Relaxed structures from a DFT study of randomly placed B atoms on Si sites in CoSi2 (Fm-3m); 2.9 per 100 lattice sites, or 4% of the Si sites

They can include metastable forms, forms that only their symmetry keeps from distorting, and reference structures, such as a clean host or a free molecule. Many lattices were held, and may come from another functional. Learned potentials proposed many of the starting structures, and made any amorphous part.

A periodic cell (6 B, 69 Co and 132 Si atoms), relaxed in PBEsol with the lattice free:
207
Lattice="5.2721 -7.9218 7.9479 -10.5358 -7.9587 -2.6921 7.8575 -7.9563 -10.5981" pbc="T T T"
Si -1.231 -14.471 -12.079
Co -0.054 -15.881 -10.75
Co -2.579 -13.251 -10.719
Co 5.162 -10.56 -10.641
Co 2.651 -13.529 -10.125
B 1.085 -14.794 -9.507
Si -1.379 -17.229 -9.429
Si 1.322 -17.053 -9.37
Si -1.284 -14.607 -9.352
Si -3.92 -14.583 -9.339
Si -1.275 -12.009 -9.321
Si 6.443 -11.96 -9.303
Si 3.878 -11.767 -9.257
Si 3.903 -9.193 -9.262
Si 6.52 -9.212 -9.325
Si 1.32 -11.81 -9.201
Co 2.679 -15.471 -8.258
Co 4.887 -13.441 -8.186
Co 0.023 -18.446 -8.079
Co 0.228 -13.409 -8.128
Co -2.673 -10.713 -8.066
Co -2.633 -15.942 -7.993
Co -5.296 -13.281 -8.02
Co 7.754 -10.62 -8.005
Co 2.607 -10.502 -7.894
Co 5.228 -7.896 -7.949
Si 1.373 -17.101 -6.8
Si 3.925 -17.091 -6.767
Si 1.257 -19.78 -6.671
Si -1.323 -17.249 -6.665
Si -3.998 -14.637 -6.689
Si -1.281 -14.594 -6.737
Si 6.486 -14.544 -6.711
Si -6.596 -11.954 -6.657
Si -3.993 -11.968 -6.678
Si -1.286 -12.009 -6.74
Si 6.425 -11.959 -6.709
Si 9.17 -11.857 -6.693
Si -3.956 -9.358 -6.709
Si -1.38 -9.385 -6.664
Si 1.34 -14.558 -6.584
Si 1.308 -11.938 -6.621
Si 3.898 -11.904 -6.602
Si 1.224 -9.251 -6.596
Si 3.949 -9.254 -6.556
Si 6.525 -9.27 -6.614
Si 3.892 -14.544 -6.518
Si 1.209 -6.706 -6.49
Si 3.87 -6.696 -6.54
Co 2.586 -23.667 -5.369
Co 2.666 -18.439 -5.425
Co 0.016 -15.916 -5.385
Co -2.647 -13.297 -5.423
Co 7.803 -13.194 -5.387
Co -2.653 -7.975 -5.396
Co 5.228 -15.872 -5.314
Co -0.045 -10.667 -5.326
Co -5.274 -10.603 -5.332
Co 2.604 -13.22 -5.238
Co 5.242 -10.63 -5.217
Co 2.57 -8.037 -5.183
Si 9.191 -11.865 -4.179
Si 1.468 -19.823 -4.083
Si 4.021 -19.787 -4.067
Si -1.372 -14.608 -4.075
Si -3.922 -6.565 -4.145
Si 1.291 -17.232 -4.029
Si 3.936 -17.193 -3.958
Si 6.541 -17.196 -3.995
Si 9.075 -17.241 -4.015
Si -1.325 -17.125 -4.048
Si -3.978 -14.595 -4.044
Si 1.27 -14.601 -4.002
Si 6.522 -14.531 -3.987
Si -1.378 -11.982 -4.044
Si -6.603 -11.928 -4.018
Si -3.952 -11.949 -4.041
Si -3.946 -9.277 -4.013
Si -1.342 -9.281 -4.018
Si -9.199 -9.185 -4.011
Si -6.552 -9.228 -4.009
Si 3.916 -14.566 -3.92
Si 9.125 -14.43 -3.926
Si 11.689 -14.41 -3.906
Si 1.248 -11.949 -3.901
Si 3.872 -11.919 -3.874
Si 6.588 -11.926 -3.887
Si 1.257 -9.38 -3.904
Si 3.849 -9.371 -3.86
Si 6.654 -9.359 -3.923
Si -1.375 -6.673 -3.95
Si 3.941 -6.668 -3.944
Si 1.253 -6.629 -3.928
Si 1.289 -3.976 -3.944
Si 6.658 -19.96 -3.701
Co -0.222 -18.797 -3.023
Co -2.678 -15.929 -2.718
Co 7.852 -15.844 -2.667
Co -0.101 -13.324 -2.729
Co -5.28 -13.249 -2.704
Co -7.9 -10.562 -2.702
Co -2.62 -10.633 -2.681
Co -5.231 -7.784 -2.722
Co 5.281 -18.518 -2.629
Co 2.559 -15.9 -2.634
Co 5.219 -13.229 -2.577
Co 5.271 -8.057 -2.643
Co -0.038 -7.996 -2.611
Co -2.754 -5.299 -2.632
Co 2.618 -5.32 -2.637
Co 10.264 -12.851 -2.452
Co 8.19 -10.836 -2.451
Co 2.437 -10.776 -2.358
Si 1.251 -19.917 -1.467
Si 1.231 -17.371 -1.478
Si -1.344 -17.32 -1.456
B 1.03 -12.208 -1.547
Si -3.96 -14.565 -1.374
Si -1.386 -14.629 -1.386
Si 1.253 -14.495 -1.375
Si -1.263 -11.967 -1.372
Si -6.574 -11.883 -1.371
Si -3.966 -11.925 -1.369
Si -9.283 -9.248 -1.417
Si -6.545 -9.239 -1.424
Si -3.944 -9.249 -1.434
Si -1.328 -6.6 -1.365
Si 3.911 -17.21 -1.34
Si 6.524 -17.133 -1.282
Si 6.501 -14.592 -1.294
Si 3.806 -14.512 -1.279
Si 9.124 -14.476 -1.288
Si 11.742 -14.447 -1.34
Si -1.215 -9.46 -1.323
Si 6.605 -9.371 -1.323
Si 3.921 -9.306 -1.277
Si 1.291 -9.223 -1.251
Si 3.95 -6.653 -1.323
Si -6.502 -6.571 -1.264
Si 1.299 -6.623 -1.305
Si -3.996 -4.016 -1.265
Si 1.311 -3.962 -1.309
Si -1.341 -3.95 -1.328
Si 3.949 -11.951 -1.212
Si 6.615 -11.968 -1.241
Si -3.919 -6.654 -1.171
B 8.888 -12.202 -1.029
Co -0.002 -15.998 -0.153
Co -2.503 -8.096 -0.08
Co 5.121 -15.829 0.04
Co -2.636 -13.22 -0.035
Co 2.204 -12.87 0.044
Co 0.389 -10.993 -0.004
Co 5.252 -10.615 0.049
Co -5.232 -10.521 -0.03
Co 2.617 -7.949 0.037
Co -0.05 -5.297 0.002
Co 7.757 -13.357 0.13
B -3.665 -6.899 1.047
Si 1.32 -14.708 1.158
Si -1.263 -14.579 1.188
Si -1.175 -9.375 1.248
Si -1.32 -17.218 1.277
Si -3.946 -14.518 1.319
Si 3.839 -14.431 1.301
Si 9.142 -11.975 1.276
Si -6.559 -11.895 1.255
Si -3.96 -11.889 1.3
Si -1.37 -11.893 1.285
Si -3.912 -9.194 1.295
Si -1.378 -6.67 1.284
Si 1.3 -6.594 1.332
Si 3.951 -6.604 1.341
Si 1.302 -3.952 1.295
Si 3.845 -11.861 1.4
Si 6.516 -11.934 1.409
Si 1.349 -9.328 1.365
Si 6.568 -9.252 1.359
Si 3.981 -9.214 1.38
B 1.604 -11.602 1.554
Co 0.246 -13.064 2.201
Co -2.548 -15.79 2.626
Co -0.016 -7.961 2.629
Co 2.633 -5.258 2.645
Co -5.289 -13.205 2.673
Co 5.159 -13.22 2.709
Co -2.55 -10.585 2.663
Co 7.899 -10.596 2.651
Co 5.286 -7.887 2.703
Co 2.679 -10.474 2.779
B -1.021 -12.043 3.588
Si -1.155 -14.349 3.748
Si 1.274 -11.896 3.841
Si -3.812 -14.428 3.948
Si -3.913 -11.873 3.907
Si 1.287 -6.595 3.946
Si -1.31 -9.245 3.976
Si 6.624 -9.211 4.011
Si 3.925 -6.57 4.017
Si 3.931 -11.857 4.063
Si 1.258 -9.26 4.053
Si 3.966 -9.157 4.073
Co -2.254 -12.922 5.126
Co -0.244 -10.872 5.198
Co 5.288 -10.524 5.35
Co 2.547 -7.858 5.385
Si 3.954 -9.172 6.648

A periodic cell (6 B, 69 Co and 132 Si atoms), relaxed in PBEsol with the lattice free:
207
Lattice="7.8762 7.9526 -5.2983 -10.5769 7.9687 -2.7385 0.0487 7.8657 13.1886" pbc="T T T"
Si -1.246 14.415 -6.88
Si -3.903 14.546 -6.796
Co -2.618 13.217 -5.452
Co -0.025 10.544 -5.322
Si 6.677 9.13 -4.078
Si -3.87 14.591 -4.072
Si -1.303 14.586 -4.115
Si 1.251 14.615 -4.141
Si -1.367 9.216 -4.008
Si 1.284 9.246 -3.955
Si -4.094 9.341 -4.016
Si -1.325 11.929 -4.027
Si 1.309 11.877 -4.002
Si -4.028 11.956 -4.046
Si 3.912 6.513 -3.867
Si 3.953 9.207 -3.926
Si 3.973 11.968 -3.896
B -6.339 12.242 -3.801
Co -7.759 10.881 -3.149
Co -5.39 7.927 -2.753
Co -2.568 15.943 -2.75
Co -0.014 7.869 -2.666
Co 5.355 7.865 -2.704
Co -2.678 10.6 -2.736
Co 0.023 13.295 -2.731
Co -5.155 13.363 -2.681
Co 2.648 10.567 -2.65
Co 2.781 4.956 -2.407
Si -9.189 9.291 -1.613
Si -6.627 9.403 -1.517
Si -6.573 12.015 -1.529
Si 1.071 3.982 -1.378
Si -6.552 6.46 -1.422
Si -3.998 6.641 -1.372
Si -1.388 6.601 -1.371
Si 1.321 9.225 -1.365
Si 4.008 9.195 -1.358
Si 6.656 9.224 -1.38
Si -3.99 9.251 -1.42
Si -1.322 9.288 -1.382
Si -1.308 11.945 -1.422
Si -3.904 11.982 -1.38
Si 1.386 12.02 -1.39
Si -1.269 14.626 -1.382
Si 1.365 14.644 -1.427
Si -3.86 14.651 -1.358
Si -3.9 17.258 -1.388
Si -1.313 17.279 -1.382
Si -3.916 3.906 -1.275
Si -1.418 3.97 -1.347
Si 4.035 6.541 -1.311
Si 1.329 6.564 -1.329
Si 3.994 11.777 -1.341
Co -7.922 7.932 -0.298
Co 2.982 13.471 -0.286
Co -5.315 10.666 -0.168
Co 2.676 7.9 -0.06
Co 0.065 10.67 -0.101
Co -5.241 15.941 -0.074
Co -5.22 5.259 0.011
Co -0.102 5.301 0.007
Co -2.66 7.949 -0.033
Co 5.335 10.531 -0.031
Co -2.575 13.283 -0.046
Co 0.05 15.985 -0.024
Co -2.592 18.641 -0.023
Co -2.579 2.634 0.121
Si -9.211 9.259 1.113
Si -6.658 9.318 1.116
Si -9.303 11.98 1.128
Si 1.381 3.975 1.205
Si -4.013 9.334 1.178
Si -1.282 9.312 1.206
Si 1.351 9.287 1.228
Si -3.949 11.94 1.223
Si -6.61 11.97 1.181
Si 1.416 11.996 1.194
Si -6.597 14.593 1.194
Si 1.375 14.569 1.194
Si -3.921 17.25 1.245
Si 1.319 6.625 1.254
Si 4.016 6.659 1.335
Si 3.994 9.245 1.3
Si -1.317 11.908 1.259
Si 4.008 11.925 1.264
Si 6.594 11.903 1.321
Si -3.928 14.613 1.271
Si -1.29 14.63 1.264
Si -1.251 17.339 1.333
Si -1.315 19.945 1.323
Si -1.361 4.06 1.403
Si -3.94 6.622 1.361
Si -1.377 6.634 1.382
Si 3.973 14.524 1.406
Si 1.317 17.282 1.363
Co -5.359 8.016 2.446
Co 0.064 2.59 2.477
Co 0.017 7.976 2.54
Co -7.999 10.656 2.456
Co -5.28 13.27 2.545
Co 0.033 13.256 2.531
Co 2.642 5.304 2.578
Co -2.662 10.552 2.574
Co 2.661 10.629 2.552
Co 2.64 15.88 2.589
Co -2.588 15.966 2.609
Co -5.247 18.553 2.563
Co 5.296 13.214 2.694
Co -2.469 21.497 2.709
Co 0.202 18.861 2.812
Co -2.667 5.555 3.048
B -4.206 6.876 3.598
B -1.102 6.811 3.696
Si -9.341 11.985 3.721
Si -3.966 9.139 3.838
Si -6.645 9.324 3.771
Si -6.613 11.909 3.8
Si -6.635 14.578 3.834
Si -6.613 17.18 3.844
Si -1.28 3.836 3.879
Si 1.262 6.636 3.869
Si -1.395 9.125 3.855
Si 1.35 9.278 3.861
Si 3.969 9.283 3.943
Si -3.988 11.906 3.863
Si -1.341 11.929 3.867
Si 1.276 11.876 3.899
Si -1.338 14.534 3.922
Si 1.312 14.548 3.919
Si -3.976 14.591 3.911
Si -1.27 17.274 3.938
Si -3.958 19.883 3.869
Si -1.467 19.889 3.929
Si 3.965 11.872 3.955
Si 6.664 11.993 4.049
Si 3.914 14.522 3.982
Si 6.567 14.608 3.973
Si -4.026 17.168 3.954
Si 1.358 17.212 3.964
Co -2.715 7.446 4.916
Co 0.294 20.761 4.95
Co -0.26 5.424 5.072
Co -8.025 13.249 5.069
Co 2.616 7.929 5.23
Co -5.279 10.518 5.16
Co -0.089 10.502 5.164
Co -0.011 15.873 5.245
Co -2.711 13.202 5.258
Co 2.59 13.172 5.254
Co -5.382 15.831 5.321
Co 5.266 15.886 5.269
Co 2.803 18.303 5.331
Co -2.718 18.525 5.257
Si -6.652 11.9 6.33
Si -9.35 14.593 6.282
Si -3.949 9.131 6.413
Si -1.43 9.112 6.365
Si 1.218 6.628 6.473
Si 1.252 9.227 6.526
Si 1.264 11.82 6.535
Si -1.34 11.872 6.525
Si -1.205 19.726 6.508
Si -1.37 6.594 6.619
Si -4.008 11.829 6.572
Si 3.893 11.833 6.574
Si -4.109 14.418 6.607
Si -6.73 14.47 6.564
Si -1.353 14.516 6.571
Si 1.275 14.493 6.587
Si 3.917 14.478 6.58
Si 6.453 14.514 6.587
Si -6.776 17.105 6.567
Si -1.397 17.13 6.571
Si 1.389 17.053 6.629
Si -4.094 17.228 6.599
Si 1.44 19.659 6.551
Si -4.086 19.79 6.583
Si 4 17.063 6.751
Co -2.605 10.423 7.774
Co -0.169 8.016 7.877
Co 2.581 10.472 7.909
Co -0.022 13.162 7.903
Co 5.253 13.158 7.896
Co -2.785 15.812 7.87
Co -5.595 12.917 8.036
Co -8.315 15.575 8.02
Co 2.648 15.697 8.016
Co -5.658 18.62 8.031
Si -1.395 11.783 9.14
Si 3.929 11.81 9.104
Si -6.721 16.964 9.1
Si -3.81 9.168 9.163
Si 1.222 9.173 9.204
Si -3.988 11.741 9.196
Si 1.272 11.811 9.218
Si -4.049 14.393 9.167
Si -6.699 14.511 9.162
Si -1.375 14.49 9.183
B -1.435 9.148 9.254
Si 1.366 14.349 9.294
B -8.919 14.151 9.412
B -6.218 11.484 9.482
Co -10.246 15.601 10.107
Co -0.138 10.468 10.454
Co -2.688 13.133 10.485
Si 1.318 9.356 11.776
Si -1.278 9.175 11.876

A periodic cell (6 B, 69 Co and 132 Si atoms), relaxed in PBEsol with the lattice free:
207
Lattice="7.8891 7.957 -5.3063 -10.5687 7.9562 -2.73 0.0408 7.8487 13.1642" pbc="T T T"
Si -1.238 14.415 -6.877
Si -3.882 14.545 -6.793
Co -2.605 13.214 -5.445
Co -0.021 10.545 -5.317
Si 6.681 9.146 -4.097
Si -3.868 14.582 -4.075
Si -1.293 14.58 -4.115
Si 1.257 14.618 -4.136
Si -1.358 9.22 -4.009
Si -4.079 9.325 -4.01
Si 1.289 9.251 -3.955
Si -4.013 11.945 -4.045
Si -1.318 11.925 -4.024
Si 1.32 11.875 -4.004
Si 3.919 6.52 -3.878
Si 3.967 9.218 -3.944
Si 3.986 11.964 -3.91
B -6.342 12.225 -3.81
Co -7.775 10.87 -3.169
Co -2.563 15.928 -2.755
Co -5.378 7.924 -2.735
Co -0.01 7.874 -2.666
Co 5.361 7.874 -2.718
Co -2.667 10.593 -2.732
Co 2.659 10.565 -2.659
Co -5.155 13.345 -2.69
Co 0.035 13.289 -2.734
Co 2.766 4.971 -2.421
Si -9.191 9.282 -1.612
Si -6.634 9.391 -1.518
Si -6.576 11.991 -1.547
Si -1.418 3.938 -1.394
Si 1.053 3.953 -1.437
Si -6.555 6.461 -1.413
Si -4 6.639 -1.356
Si -1.385 6.604 -1.369
Si -3.983 9.245 -1.417
Si 1.333 9.224 -1.374
Si 4.012 9.189 -1.37
Si 6.662 9.229 -1.397
Si -1.315 9.282 -1.381
Si 4.009 11.773 -1.354
Si -1.297 11.935 -1.426
Si -3.904 11.968 -1.386
Si 1.399 12.014 -1.396
Si -3.855 14.63 -1.37
Si -1.263 14.612 -1.388
Si 1.381 14.639 -1.434
Si -3.893 17.237 -1.393
Si -1.298 17.261 -1.396
Si -3.921 3.923 -1.277
Si 4.038 6.543 -1.33
Si 1.324 6.558 -1.336
Co -7.926 7.927 -0.287
Co 3.005 13.47 -0.302
Co -5.319 10.654 -0.175
Co 2.678 7.891 -0.07
Co 0.077 10.661 -0.107
Co -2.57 13.265 -0.057
Co -5.236 15.913 -0.084
Co -5.227 5.261 0.025
Co -0.107 5.265 -0.031
Co -2.653 7.947 -0.029
Co 5.343 10.525 -0.045
Co 0.061 15.964 -0.036
Co -2.579 18.616 -0.04
Co -2.578 2.634 0.092
Si -9.212 9.248 1.128
Si -6.657 9.308 1.121
Si -9.297 11.963 1.14
Si 1.375 3.964 1.188
Si 1.317 6.597 1.229
Si -4.018 9.325 1.175
Si -1.268 9.302 1.195
Si 1.356 9.272 1.219
Si -3.945 11.922 1.21
Si -1.31 11.896 1.248
Si -6.608 11.95 1.185
Si 1.431 11.988 1.18
Si -6.593 14.567 1.185
Si -1.278 14.61 1.248
Si 1.39 14.556 1.183
Si -3.907 17.223 1.226
Si 4.008 6.646 1.321
Si 3.999 9.236 1.281
Si 4.021 11.919 1.252
Si 6.606 11.894 1.3
Si -3.923 14.589 1.259
Si -1.24 17.318 1.315
Si 1.329 17.269 1.339
Si -1.298 19.929 1.295
Si -1.367 4.048 1.399
Si -3.939 6.622 1.362
Si -1.371 6.608 1.363
Si 3.995 14.522 1.389
Co 0.06 2.595 2.48
Co 0.027 7.945 2.519
Co -5.358 8.013 2.452
Co -7.987 10.64 2.469
Co 2.669 10.616 2.535
Co -5.271 13.246 2.538
Co 0.044 13.241 2.517
Co -5.228 18.529 2.54
Co 2.64 5.286 2.564
Co -2.657 10.539 2.558
Co -2.578 15.938 2.591
Co 2.658 15.872 2.573
Co 5.319 13.213 2.67
Co -2.453 21.479 2.673
Co 0.207 18.841 2.777
Co -2.677 5.543 3.031
B -4.198 6.874 3.598
B -1.095 6.783 3.681
Si -9.331 11.964 3.734
Si -3.958 9.128 3.841
Si -1.383 9.111 3.808
Si -6.635 9.314 3.793
Si 1.355 9.261 3.837
Si -6.608 11.901 3.81
Si -1.332 11.911 3.849
Si -6.62 14.555 3.823
Si -6.588 17.156 3.819
Si -3.944 19.863 3.846
Si -1.278 3.852 3.886
Si 1.267 6.618 3.855
Si 3.972 9.271 3.922
Si -3.978 11.888 3.854
Si 1.279 11.855 3.88
Si 3.979 11.863 3.928
Si -1.328 14.514 3.906
Si 1.322 14.536 3.897
Si -3.96 14.563 3.897
Si -4.009 17.141 3.93
Si 1.361 17.203 3.936
Si -1.262 17.258 3.91
Si -1.457 19.866 3.903
Si 6.676 11.98 4.022
Si 3.904 14.487 3.963
Si 6.565 14.608 3.967
Co -2.69 7.43 4.91
Co 0.283 20.752 4.945
Co -0.243 5.431 5.103
Co -0.085 10.481 5.147
Co -8.038 13.263 5.066
Co 2.617 7.917 5.214
Co -5.251 10.512 5.175
Co 2.588 13.142 5.23
Co -2.694 13.172 5.247
Co -0.003 15.862 5.216
Co -2.71 18.503 5.228
Co -5.362 15.805 5.295
Co 5.209 15.798 5.299
Co 2.789 18.316 5.301
Si -1.453 9.068 6.263
Si -6.648 11.894 6.322
Si -9.377 14.61 6.27
Si -3.933 9.137 6.444
Si 1.213 6.65 6.47
Si 1.269 9.224 6.504
Si 1.274 11.803 6.511
Si 3.914 11.822 6.548
Si -1.328 11.857 6.506
Si -1.341 14.507 6.54
Si 1.287 14.489 6.55
Si -6.714 17.093 6.545
Si -1.388 17.114 6.544
Si -1.21 19.708 6.485
Si 1.434 19.654 6.537
Si -1.347 6.616 6.648
Si -3.948 11.782 6.59
Si -6.707 14.449 6.556
Si -4.093 14.392 6.585
Si 3.9 14.434 6.586
Si 6.465 14.481 6.579
Si 1.387 17.051 6.599
Si -4.068 17.204 6.573
Si -4.068 19.759 6.569
Si 3.982 17.055 6.712
Co -2.458 10.329 7.847
Co -2.77 15.795 7.842
Co -0.255 8.176 7.95
Co 2.612 10.461 7.874
Co 5.265 13.133 7.888
Co -0.008 13.162 7.865
Co -5.539 12.899 7.998
Co -8.287 15.528 8.013
Co 2.641 15.695 7.989
Co -5.636 18.579 8.014
Si 3.941 11.799 9.094
Si -1.388 11.872 9.131
Si -4.045 14.393 9.143
Si -6.715 16.932 9.085
Si -3.831 9.14 9.193
Si 1.347 9.143 9.196
Si -3.966 11.712 9.186
Si 1.295 11.808 9.171
Si -6.673 14.464 9.153
Si -1.371 14.488 9.157
B -1.593 8.976 9.346
Si 1.37 14.343 9.269
B -8.921 14.13 9.398
B -6.237 11.484 9.45
Co -10.249 15.588 10.086
Co -0.168 10.395 10.292
Co -2.696 13.139 10.467
Si 1.293 9.33 11.722
Si -1.301 9.149 11.804

A periodic cell (6 B, 69 Co and 132 Si atoms), relaxed in PBEsol with the lattice free:
207
Lattice="10.5649 -2.6977 7.9663 2.636 13.2644 -0.0678 -5.2376 2.5784 13.1774" pbc="T T T"
Si 1.214 6.51 1.237
Si 1.361 1.296 1.343
Si 1.29 3.934 1.298
Si 1.254 9.25 1.294
Si 3.985 11.891 1.282
Co 2.602 5.287 2.588
Co 2.629 10.564 2.589
Co 2.664 -0.006 2.677
Co 0.028 2.616 2.698
Si 1.341 3.967 3.947
Si 3.962 6.639 3.875
Si 1.296 9.214 3.894
Si 3.975 9.246 3.897
Si 6.631 9.258 3.899
Si 1.332 11.926 3.901
Si 3.983 11.883 3.899
Si 6.633 11.916 3.862
Si -1.28 1.268 4.007
Si 1.343 1.292 4.003
Si 3.919 1.388 4.003
Si 3.905 3.971 3.987
Si 1.292 6.554 3.995
Si 6.606 6.67 3.954
Co 5.339 0.052 5.239
Co 2.646 7.927 5.244
Co -0.032 10.558 5.186
Co 5.328 10.567 5.225
Co 5.245 5.345 5.259
Co 7.921 7.999 5.334
Co 2.706 13.199 5.286
Co 0.066 5.094 5.446
Co 2.455 2.723 5.491
B 8.964 1.561 6.312
Si 6.662 11.945 6.382
Si 6.582 4.004 6.511
Si -1.427 6.584 6.529
Si 1.318 9.251 6.541
Si 1.335 11.85 6.531
Si 6.655 -1.24 6.621
Si -1.322 1.293 6.564
Si 4.026 1.352 6.608
Si 6.683 1.378 6.572
Si -1.485 3.902 6.579
Si 9.154 3.86 6.568
Si 3.942 4.02 6.617
Si 1.397 6.531 6.605
Si 6.609 6.617 6.62
Si 9.195 6.578 6.627
Si 4.02 6.698 6.619
Si 4.008 9.234 6.567
Si 4.038 11.846 6.601
Si 1.514 1.062 6.689
Si 6.633 9.357 6.677
Si 9.177 9.36 6.659
B 1.628 4.225 6.814
Co 0.267 2.777 7.524
Co 8.279 0.177 7.729
Co 10.298 2.276 7.76
Co -0.061 7.893 7.783
Co 5.356 2.731 7.946
Co 10.47 7.959 7.945
Co 2.685 10.56 7.882
Co 0.071 13.211 7.854
Co 7.882 5.211 7.973
Co 2.804 5.383 8.001
Co 5.379 7.978 8
Co 2.988 -0.264 8.118
Co 7.733 11.036 8.144
Si -1.209 1.345 9.134
Si 1.408 1.323 9.144
Si -1.244 3.926 9.112
Si 1.381 3.994 9.096
Si 1.31 9.211 9.146
Si 6.883 -1.226 9.154
Si 6.656 1.283 9.169
Si 4.014 1.436 9.15
Si 9.183 3.804 9.237
Si 9.252 6.535 9.249
Si -1.326 6.569 9.186
Si 1.279 6.628 9.164
Si -1.308 9.228 9.181
Si 3.944 9.238 9.246
Si 11.901 9.21 9.236
Si 9.199 9.402 9.201
Si 4.052 11.845 9.242
Si -1.279 11.864 9.166
Si 1.375 11.9 9.193
Si 9.354 -1.368 9.259
Si 4.095 4.084 9.335
Si 6.577 9.427 9.314
Si 6.612 3.987 9.42
Si 4.116 6.609 9.391
Si 6.633 6.576 9.355
Si 9.245 1.243 9.452
B 6.285 11.622 9.532
Co 5.119 -0.255 10.186
Co 2.739 13.31 10.434
Co -2.56 2.62 10.486
Co 2.683 2.681 10.453
Co 0.035 5.239 10.476
Co -2.603 7.89 10.532
Co 2.621 7.865 10.484
Co 7.979 8.005 10.471
Co 0.044 10.551 10.501
Co 10.615 10.628 10.495
Co 10.499 5.124 10.588
Co 7.843 2.501 10.697
Co 5.118 10.507 10.804
Co 5.442 5.425 11.018
Si 3.967 1.197 11.616
B 6.883 6.776 11.625
B 3.771 6.682 11.662
Si 1.397 1.386 11.84
Si -1.266 3.933 11.828
Si 1.379 3.995 11.826
Si -1.249 6.564 11.842
Si 1.381 6.568 11.816
Si 9.148 6.558 11.829
Si -1.281 9.222 11.83
Si 1.369 9.246 11.806
Si 9.298 9.26 11.829
Si -1.315 11.822 11.837
Si 9.165 11.816 11.772
Si 1.426 11.888 11.763
Si 6.605 11.899 11.807
Si -1.232 14.498 11.78
Si 6.473 1.088 11.851
Si -1.279 1.282 11.856
Si -3.911 3.898 11.865
Si 3.964 3.861 11.893
Si -3.819 6.544 11.857
Si 4.02 8.87 11.886
Si 6.575 9.037 11.894
Si 4.061 12.169 11.905
Si 9.229 1.201 11.994
Si 6.437 3.616 12.024
Si 9.226 3.823 11.963
Co 5.337 7.333 12.909
Co 7.595 5.277 12.986
Co 2.925 10.544 12.989
Co 2.844 5.376 13.085
Co 0.073 7.912 13.147
Co -2.705 10.47 13.142
Co 7.85 10.506 13.149
Co 0.073 13.147 13.106
Co -2.558 15.786 13.112
Co 7.8 -0.143 13.21
Co 0.062 2.641 13.157
Co -2.575 5.22 13.183
Co 2.914 0.254 13.335
Co 4.963 2.257 13.328
Si 1.417 3.963 14.439
Si 9.183 6.507 14.424
Si 4.063 9.121 14.411
Si 6.609 9.064 14.426
Si 1.44 9.257 14.39
Si -1.301 11.825 14.421
Si 1.437 11.819 14.374
Si 4.108 11.927 14.439
Si 1.357 14.524 14.417
Si 1.264 1.266 14.5
Si 6.506 3.802 14.53
Si -1.277 3.898 14.51
Si 3.982 3.976 14.496
Si -1.256 6.575 14.474
Si 1.374 6.581 14.466
Si -1.3 9.201 14.457
Si 9.254 9.204 14.503
Si 9.231 11.783 14.535
Si 6.667 11.946 14.524
Si 6.498 1.163 14.598
Si 6.616 6.493 14.615
Si 3.998 6.557 14.596
B 4.211 0.96 14.826
Co 2.831 2.426 15.597
Co 0.091 10.533 15.709
Co 5.345 10.471 15.712
Co 2.695 13.15 15.733
Co 0.045 5.232 15.81
Co 7.933 7.851 15.813
Co 2.696 7.952 15.782
Co 7.839 2.556 15.868
Co 5.293 5.19 15.887
Co 5.348 -0.139 16.023
Si 1.405 3.821 16.983
Si 1.403 1.23 17.102
Si 3.959 6.58 17.124
Si 1.318 6.653 17.068
Si 4.005 11.815 17.077
Si 3.988 1.236 17.186
Si 3.951 3.85 17.167
Si 6.562 3.869 17.25
Si 6.634 6.527 17.19
Si 4.001 9.233 17.16
Si 6.611 9.161 17.153
Si 6.609 11.776 17.162
Si 9.302 11.761 17.183
Si 6.574 1.292 17.299
Co 2.579 5.242 18.305
Co 5.271 7.835 18.493
Co 7.941 10.458 18.489
Co 5.273 13.146 18.454
Co 5.108 2.705 18.766
Si 4.037 1.056 19.821
Si 6.528 6.433 19.806
Si 6.587 9.165 19.811
Si 6.619 11.78 19.778
